Relaxed structures: Sr2GeTe4

In Sr2GeTe4, one Te atom in 16 (site 3 of 3) was replaced by P, Sb or I. All runs used one cell of 28 atoms, in which the atoms and the lattice relaxed.

Sr2GeTe4 (Ama2), relaxed in r2SCAN:
{"group": "Ama2", "cell": {"a": 11.201, "b": 11.391, "c": 7.989}, "sites": [["Ge", "4b", 0.25, 0.2237, 0.5338], ["Sr", "4a", 0, 0, 0.998], ["Sr", "4b", 0.25, 0.302, 0.0567], ["Te", "4b", 0.25, 0.0654, 0.7693], ["Te", "4b", 0.25, 0.4252, 0.69], ["Te", "8c", 0.0578, 0.2169, 0.3519]]}

Sr2GeTe4 (Ama2), relaxed in PBEsol:
{"group": "Ama2", "cell": {"a": 11.012, "b": 11.07, "c": 7.869}, "sites": [["Ge", "4b", 0.25, 0.2192, 0.53], ["Sr", "4a", 0, 0, 0.9982], ["Sr", "4b", 0.25, 0.2977, 0.059], ["Te", "4b", 0.25, 0.0608, 0.7751], ["Te", "4b", 0.25, 0.426, 0.6913], ["Te", "8c", 0.052, 0.2109, 0.3491]]}

P substituting for Te (site 3 of 3) in Sr2GeTe4 (Ama2), 1 in 16, relaxed in r2SCAN:
28
Lattice="0.03 0.0456 -8.0033 -11.0104 0.0033 0.0446 -0.0048 11.3139 -0.0652" pbc="T T T"
Sr -5.541 11.304 -7.389
Te -0.601 8.09 -7.104
Te -10.255 3.302 -6.979
Te -6.014 3.251 -6.733
Te -4.799 8.187 -6.583
Te -2.462 0.756 -6.216
Te -8.572 10.641 -6.099
Te -2.396 4.909 -5.584
Te -8.519 6.555 -5.531
Sr -8.335 2.309 -4.417
Ge -2.545 2.598 -4.38
Sr -2.218 9.145 -4.413
Sr -5.461 5.703 -4.288
Ge -8.738 8.84 -4.146
Sr -10.952 5.801 -3.449
Te -4.738 2.438 -3.025
Te -6.394 8.879 -2.976
Te -0.497 2.481 -2.777
P -10.494 8.789 -2.728
Te -2.962 6.387 -2.161
Te -8.007 4.941 -2.139
Te -3.198 10.496 -1.594
Te -7.906 0.757 -1.541
Sr -2.801 3.367 -0.469
Sr -8.433 7.961 -0.509
Sr -10.998 11.165 -0.529
Ge -8.097 3.08 -0.324
Ge -2.907 8.217 -0.325

P substituting for Te (site 3 of 3) in Sr2GeTe4 (Ama2), 1 in 16, relaxed in PBEsol:
28
Lattice="0.0355 0.035 -7.9164 -10.7077 0.0253 0.053 -0.0272 11.01 -0.0514" pbc="T T T"
Sr -5.401 11.029 -7.145
Te -0.574 7.748 -7.004
Te -10.024 3.342 -6.896
Te -5.778 3.215 -6.634
Te -4.8 7.923 -6.531
Te -2.316 0.665 -6.161
Te -8.433 10.43 -6.041
Te -2.234 4.83 -5.556
Te -8.4 6.348 -5.491
Sr -8.103 2.317 -4.356
Ge -2.451 2.517 -4.334
Sr -5.326 5.554 -4.275
Sr -2.227 8.827 -4.338
Ge -8.549 8.63 -4.086
Sr -10.657 5.654 -3.252
Te -4.663 2.257 -2.998
Te -6.159 8.763 -3.007
Te -0.422 2.393 -2.696
P -10.26 8.577 -2.602
Te -7.718 4.875 -2.109
Te -2.952 6.174 -2.15
Te -7.574 0.663 -1.557
Te -3.236 10.311 -1.603
Sr -2.739 3.224 -0.456
Sr -8.098 7.835 -0.483
Sr -10.723 10.868 -0.535
Ge -7.867 2.988 -0.32
Ge -2.876 8.026 -0.327

P substituting for Te (site 3 of 3) in Sr2GeTe4 (Ama2), 1 in 16, relaxed in HSE06:
28
Lattice="0.0415 0.0572 -7.9814 -11.0067 0.0092 0.0604 -0.0108 11.2736 -0.0818" pbc="T T T"
Sr -5.54 11.262 -7.371
Te -0.597 8.091 -7.085
Te -10.195 3.407 -6.913
Te -5.985 3.235 -6.706
Te -4.78 8.158 -6.563
Te -2.447 0.768 -6.209
Te -8.586 10.622 -6.1
Te -2.376 4.891 -5.569
Te -8.48 6.557 -5.515
Sr -8.297 2.306 -4.386
Ge -2.536 2.592 -4.366
Sr -2.207 9.122 -4.407
Sr -5.426 5.663 -4.272
Ge -8.772 8.85 -4.149
Sr -10.931 5.784 -3.452
Te -4.726 2.426 -3.02
Te -6.435 8.852 -2.984
Te -0.494 2.478 -2.76
P -10.515 8.75 -2.72
Te -2.938 6.366 -2.165
Te -7.985 4.929 -2.133
Te -3.247 10.444 -1.599
Te -7.932 0.762 -1.508
Sr -0.024 11.093 -0.617
Sr -2.808 3.354 -0.474
Sr -8.47 7.937 -0.52
Ge -8.079 3.094 -0.305
Ge -2.908 8.185 -0.327

Sb substituting for Te (site 3 of 3) in Sr2GeTe4 (Ama2), 1 in 16, relaxed in r2SCAN:
28
Lattice="0.0476 0.0423 -8.0953 -11.0193 0.0513 0.0662 -0.0517 11.3247 -0.0587" pbc="T T T"
Sr -10.982 11.331 -7.427
Te -6.262 3.191 -7.076
Te -4.799 8.201 -7.041
Te -10.44 3.246 -6.843
Te -0.568 8.098 -6.786
Te -2.939 0.758 -6.205
Te -7.969 10.711 -6.16
Te -3.094 4.894 -5.662
Te -8.114 6.606 -5.565
Sr -2.814 9.139 -4.474
Sr -8.182 2.316 -4.431
Ge -2.931 2.614 -4.395
Sr -0.064 5.557 -4.391
Ge -8.107 8.895 -4.276
Sr -5.55 5.742 -3.645
Te -0.745 2.491 -3.036
Te -4.987 2.523 -2.77
Te -5.911 8.932 -2.848
Sb -10.22 9.266 -2.782
Te -2.545 6.436 -2.178
Te -8.527 5.068 -2.134
Te -8.748 0.489 -1.674
Te -2.447 10.572 -1.533
Sr -2.649 3.387 -0.455
Ge -8.465 3.056 -0.424
Sr -8.137 8.021 -0.387
Ge -2.657 8.26 -0.309
Sr -5.572 11.341 -0.341

Sb substituting for Te (site 3 of 3) in Sr2GeTe4 (Ama2), 1 in 16, relaxed in PBEsol:
28
Lattice="0.0244 0.029 -8.0152 -10.7067 0.0699 0.0359 -0.0707 11.0314 -0.0413" pbc="T T T"
Sr -10.692 11.056 -7.297
Te -6.027 3.196 -7.028
Te -4.739 7.884 -6.975
Te -10.23 3.201 -6.781
Te -0.48 7.845 -6.702
Te -2.91 0.674 -6.18
Te -7.725 10.492 -6.08
Te -3.131 4.827 -5.649
Te -7.785 6.367 -5.563
Sr -7.98 2.339 -4.411
Ge -2.881 2.542 -4.37
Sr -0.076 5.395 -4.396
Sr -2.757 8.85 -4.442
Ge -7.923 8.644 -4.222
Sr -5.395 5.602 -3.454
Te -0.683 2.356 -3.014
Te -5.738 8.734 -2.759
Sb -10.108 9.05 -2.782
Te -4.919 2.426 -2.711
Te -2.404 6.243 -2.18
Te -8.36 5.017 -2.145
Te -8.546 0.442 -1.721
Te -2.31 10.384 -1.567
Sr -2.593 3.259 -0.454
Ge -8.23 2.999 -0.447
Sr -8.02 7.882 -0.38
Ge -2.56 8.073 -0.307
Sr -5.436 11.048 -0.35

Sb substituting for Te (site 3 of 3) in Sr2GeTe4 (Ama2), 1 in 16, relaxed in HSE06:
28
Lattice="0.0477 0.0438 -8.069 -11.0183 0.0558 0.066 -0.0563 11.3139 -0.0607" pbc="T T T"
Sr -10.984 11.321 -7.433
Te -6.263 3.212 -7.057
Te -4.808 8.204 -7.003
Te -10.422 3.24 -6.828
Te -0.593 8.099 -6.757
Te -2.926 0.774 -6.203
Te -7.99 10.689 -6.159
Te -3.067 4.88 -5.641
Te -8.132 6.627 -5.516
Sr -2.811 9.146 -4.458
Sr -8.17 2.306 -4.437
Ge -2.922 2.608 -4.383
Sr -0.064 5.569 -4.353
Ge -8.122 8.914 -4.243
Sr -5.541 5.741 -3.669
Te -0.746 2.501 -3.025
Te -4.976 2.53 -2.775
Te -5.927 8.924 -2.831
Sb -10.236 9.232 -2.757
Te -8.501 5.01 -2.154
Te -2.568 6.44 -2.174
Te -8.731 0.541 -1.662
Te -2.474 10.548 -1.514
Sr -2.653 3.393 -0.465
Ge -8.454 3.041 -0.419
Sr -8.138 7.986 -0.391
Ge -2.674 8.244 -0.299
Sr -5.586 11.336 -0.334

I substituting for Te (site 3 of 3) in Sr2GeTe4 (Ama2), 1 in 16, relaxed in r2SCAN:
28
Lattice="0.0361 0.0157 -7.9899 -11.3555 0.0107 0.0515 -0.0115 11.3622 -0.0218" pbc="T T T"
Sr -11.322 11.37 -7.797
Te -6.304 3.254 -6.88
Te -5.048 8.173 -6.85
Te -10.64 3.204 -6.728
Te -0.749 8.21 -6.62
Te -2.882 0.778 -6.169
Te -8.415 10.668 -6.232
Te -2.903 4.862 -5.52
Te -8.508 6.468 -5.498
Sr -8.348 2.279 -4.465
Sr -3.081 9.177 -4.418
Ge -2.891 2.564 -4.275
Ge -8.33 8.835 -4.315
Sr -0.033 5.628 -4.082
Sr -5.679 5.704 -3.94
Te -5.052 2.493 -2.81
Te -0.733 2.469 -2.835
Te -6.167 8.905 -2.774
I -10.672 8.811 -2.498
Te -8.561 4.958 -2.152
Te -2.79 6.444 -2.14
Te -8.62 0.867 -1.549
Te -2.764 10.536 -1.486
Sr -2.855 3.439 -0.465
Sr -8.227 7.892 -0.376
Ge -8.552 3.15 -0.266
Ge -2.854 8.234 -0.229
Sr -5.687 0.055 -0.136

I substituting for Te (site 3 of 3) in Sr2GeTe4 (Ama2), 1 in 16, relaxed in PBEsol:
28
Lattice="0.0202 -0.0007 -7.874 -11.1157 -0.0042 0.0292 0.0034 11.041 0.0012" pbc="T T T"
Sr 0.018 11.039 -7.741
Te -6.123 3.207 -6.74
Te -4.995 7.858 -6.695
Te -10.518 3.149 -6.633
Te -0.613 7.89 -6.565
Te -2.822 0.678 -6.113
Te -8.265 10.397 -6.129
Te -2.852 4.714 -5.456
Te -8.319 6.232 -5.45
Sr -8.233 2.261 -4.411
Sr -2.934 8.828 -4.37
Ge -2.814 2.426 -4.178
Ge -8.143 8.579 -4.209
Sr -0.029 5.452 -4.028
Sr -5.555 5.534 -3.857
Te -0.613 2.297 -2.782
Te -4.99 2.362 -2.73
Te -5.979 8.693 -2.668
I -10.531 8.653 -2.559
Te -8.389 4.871 -2.156
Te -2.72 6.198 -2.156
Te -8.42 0.824 -1.535
Te -2.725 10.248 -1.484
Sr -2.751 3.283 -0.473
Sr -8.154 7.741 -0.386
Ge -8.369 3.104 -0.231
Ge -2.781 7.95 -0.203
Sr -5.572 0.044 -0.081

I substituting for Te (site 3 of 3) in Sr2GeTe4 (Ama2), 1 in 16, relaxed in HSE06:
28
Lattice="0.0197 0.0186 -7.9814 -11.3214 0.0205 0.0282 -0.0213 11.358 -0.0259" pbc="T T T"
Sr -11.314 11.384 -7.801
Te -6.298 3.248 -6.891
Te -5.055 8.189 -6.859
Te -10.609 3.205 -6.736
Te -0.779 8.224 -6.629
Te -2.889 0.799 -6.179
Te -8.415 10.665 -6.25
Te -2.902 4.869 -5.519
Te -8.495 6.464 -5.5
Sr -8.333 2.277 -4.477
Sr -3.102 9.191 -4.428
Ge -2.896 2.575 -4.285
Ge -8.317 8.835 -4.332
Sr -0.043 5.62 -4.069
Sr -5.675 5.705 -3.942
Te -5.05 2.501 -2.827
Te -0.756 2.485 -2.835
Te -6.164 8.895 -2.779
I -10.623 8.8 -2.531
Te -8.542 4.953 -2.164
Te -2.797 6.46 -2.157
Te -8.594 0.875 -1.559
Te -2.757 10.536 -1.493
Sr -2.88 3.457 -0.477
Sr -8.208 7.886 -0.382
Ge -8.521 3.151 -0.284
Ge -2.856 8.239 -0.248
Sr -5.671 0.053 -0.148
